Relaxed structures from a DFT study of these cases:
- interstitial B in Mo3Si (Pm-3n)
- B on Si's site in Mo3Si (Pm-3n)
- off-center B on Mo's site in Mo3Si (Pm-3n)

They can include metastable forms and reference structures, such as a clean host or a free molecule. Learned potentials proposed many of the starting structures, and made any amorphous part.

A periodic cell (BMo161Si54), relaxed in r2SCAN:
216
Lattice="14.6531 0 0 0 14.6531 0 0 0 14.6531" pbc="T T T"
Si 0.024 0.003 0.012
Mo 1.213 2.438 0.019
Mo 3.657 2.432 0.028
Mo 6.098 2.432 0.011
Mo 8.54 2.439 0.004
Mo 10.985 2.442 0
Mo 13.426 2.441 0
Si 4.88 4.876 0.004
Si 9.765 4.882 0
Si 14.651 4.883 0.001
Mo 1.221 7.327 -0.001
Mo 3.662 7.324 0
Mo 6.104 7.322 0
Mo 8.547 7.323 -0.001
Mo 13.432 7.328 0
Si 0 9.774 -0.001
Mo 1.218 12.218 0.018
Mo 3.665 12.212 0.019
Si 4.844 14.646 0.033
Mo 12.196 0.002 1.215
Mo 2.439 4.877 1.226
Mo 7.322 4.88 1.223
Mo 12.207 4.888 1.22
Mo 2.444 9.767 1.22
Mo 7.331 9.761 1.219
Mo 12.211 9.768 1.218
Mo 7.323 14.65 1.222
Mo 2.434 0.011 1.494
Mo 9.761 1.221 2.443
Mo 14.626 1.226 2.433
Si 7.311 2.435 2.447
Si 12.203 2.446 2.443
Mo 9.763 3.662 2.442
Mo 14.644 3.675 2.446
Mo 4.885 6.103 2.443
Mo 9.767 6.104 2.441
Mo 14.648 6.111 2.442
Si 2.44 7.323 2.441
Si 7.327 7.322 2.442
Si 12.212 7.329 2.442
Mo 4.885 8.536 2.439
Mo 9.773 8.544 2.441
Mo 0.002 8.553 2.441
Mo -0.001 10.991 2.44
Mo 4.902 10.966 2.442
Mo 9.773 10.986 2.439
Si 7.343 12.197 2.44
Si 12.204 12.21 2.44
Mo 9.763 13.433 2.44
Mo 14.614 13.441 2.43
Mo 4.858 1.221 2.467
Si 2.416 2.429 2.484
Mo 4.878 3.664 2.454
Si 2.437 12.224 2.45
Mo 4.919 13.404 2.459
Mo 12.2 0.004 3.655
Mo 2.438 4.895 3.672
Mo 7.326 4.882 3.664
Mo 12.205 4.89 3.663
Mo 2.445 9.769 3.662
Mo 7.336 9.76 3.663
Mo 12.213 9.77 3.662
B 3.06 14.039 3.663
Mo 7.326 14.65 3.665
Si 0.013 0.025 4.843
Si 4.872 0.005 4.877
Si 9.772 0.002 4.886
Mo 6.104 2.443 4.887
Mo 8.543 2.44 4.886
Mo 10.984 2.447 4.885
Mo 1.216 2.469 4.893
Mo 3.654 2.481 4.897
Mo 13.42 2.452 4.88
Si 4.885 4.891 4.887
Si 9.766 4.883 4.884
Si 14.649 4.892 4.884
Mo 1.221 7.335 4.883
Mo 3.662 7.332 4.886
Mo 6.109 7.322 4.887
Mo 8.551 7.323 4.885
Mo 10.991 7.328 4.885
Mo 13.433 7.332 4.884
Si 0.007 9.785 4.879
Si 4.898 9.752 4.887
Si 9.773 9.768 4.884
Mo 1.221 12.237 4.86
Mo 3.691 12.177 4.867
Mo 6.129 12.193 4.885
Mo 8.559 12.21 4.888
Mo 10.992 12.211 4.884
Mo 13.431 12.217 4.873
Mo 2.431 0.008 5.832
Mo 12.218 0.003 6.101
Mo 2.44 4.899 6.111
Mo 7.327 4.884 6.108
Mo 12.208 4.888 6.106
Mo 2.446 9.772 6.105
Mo 7.334 9.765 6.107
Mo 12.215 9.773 6.103
Mo 7.329 14.651 6.107
Mo 0.004 1.229 7.308
Mo 4.878 1.224 7.309
Mo 9.768 1.221 7.327
Si 2.439 2.418 7.314
Si 7.321 2.442 7.327
Si 12.212 2.445 7.325
Mo 0.001 3.669 7.327
Mo 4.879 3.666 7.328
Mo 9.767 3.663 7.326
Mo 0 6.111 7.326
Mo 4.882 6.105 7.329
Mo 9.77 6.105 7.328
Si 2.442 7.333 7.33
Si 7.328 7.325 7.329
Si 12.214 7.33 7.326
Mo 4.887 8.547 7.33
Mo 9.773 8.548 7.328
Mo 0.003 8.555 7.323
Mo 0.01 10.997 7.315
Mo 4.89 10.986 7.328
Mo 9.773 10.991 7.327
Si 7.329 12.21 7.329
Si 12.219 12.215 7.323
Si 2.449 12.251 7.293
Mo 0.01 13.438 7.298
Mo 4.884 13.43 7.308
Mo 9.771 13.433 7.327
Mo 2.446 0.003 8.45
Mo 7.321 0 8.547
Mo 12.217 0.002 8.543
Mo 7.325 4.883 8.55
Mo 12.211 4.886 8.548
Mo 2.444 9.779 8.545
Mo 7.331 9.768 8.549
Mo 12.216 9.773 8.546
Mo 2.442 4.882 8.551
Si 0.026 0 9.754
Si 4.858 -0.001 9.761
Si 9.769 0 9.768
Mo 1.222 2.44 9.765
Mo 3.661 2.44 9.765
Mo 6.101 2.437 9.77
Mo 8.545 2.441 9.768
Mo 10.99 2.442 9.768
Mo 13.434 2.438 9.768
Si -0.001 4.885 9.77
Si 4.884 4.882 9.772
Si 9.768 4.883 9.77
Mo 1.222 7.329 9.771
Mo 3.663 7.327 9.771
Mo 6.105 7.326 9.77
Mo 8.548 7.325 9.77
Mo 10.991 7.327 9.769
Mo 13.433 7.329 9.768
Si 0.002 9.773 9.766
Si 4.886 9.77 9.77
Si 9.772 9.77 9.768
Mo 1.225 12.215 9.756
Mo 3.663 12.213 9.761
Mo 6.103 12.215 9.768
Mo 8.547 12.212 9.768
Mo 10.993 12.213 9.766
Mo 13.438 12.218 9.763
Mo 2.441 0.001 10.99
Mo 7.319 -0.001 10.991
Mo 12.218 0.001 10.987
Mo 2.441 4.877 10.993
Mo 7.324 4.882 10.992
Mo 12.211 4.884 10.99
Mo 2.443 9.776 10.988
Mo 7.327 9.768 10.99
Mo 12.213 9.771 10.988
Mo 0.002 1.22 12.215
Mo 4.88 1.217 12.223
Mo 9.766 1.22 12.209
Si 2.442 2.416 12.226
Si 7.322 2.44 12.214
Si 12.21 2.443 12.21
Mo 0.004 3.661 12.212
Mo 4.877 3.657 12.216
Mo 9.766 3.662 12.212
Mo 0 6.105 12.212
Mo 4.882 6.102 12.213
Mo 9.768 6.104 12.211
Si 2.442 7.326 12.212
Si 7.325 7.323 12.211
Si 12.213 7.327 12.21
Mo 4.883 8.548 12.212
Mo 9.77 8.547 12.209
Mo 0.002 8.551 12.211
Mo 0.006 10.994 12.21
Mo 4.88 10.992 12.212
Mo 9.769 10.99 12.21
Si 2.443 12.237 12.219
Si 7.325 12.209 12.209
Si 12.213 12.212 12.207
Mo 0.002 13.434 12.214
Mo 4.882 13.432 12.219
Mo 9.768 13.432 12.208
Mo 12.213 0.001 13.428
Mo 2.44 4.878 13.437
Mo 7.323 4.879 13.434
Mo 12.209 4.884 13.432
Mo 2.443 9.774 13.433
Mo 7.327 9.764 13.431
Mo 12.212 9.77 13.43
Mo 7.316 14.651 13.435
Mo 2.439 14.65 13.529
Si 9.763 0 14.649
Mo 8.548 12.209 14.649
Mo 10.99 7.326 14.651
Si 4.885 9.767 14.65
Si 9.77 9.768 14.651
Mo 6.109 12.205 14.651
Mo 10.99 12.213 14.65
Mo 13.429 12.216 14.651
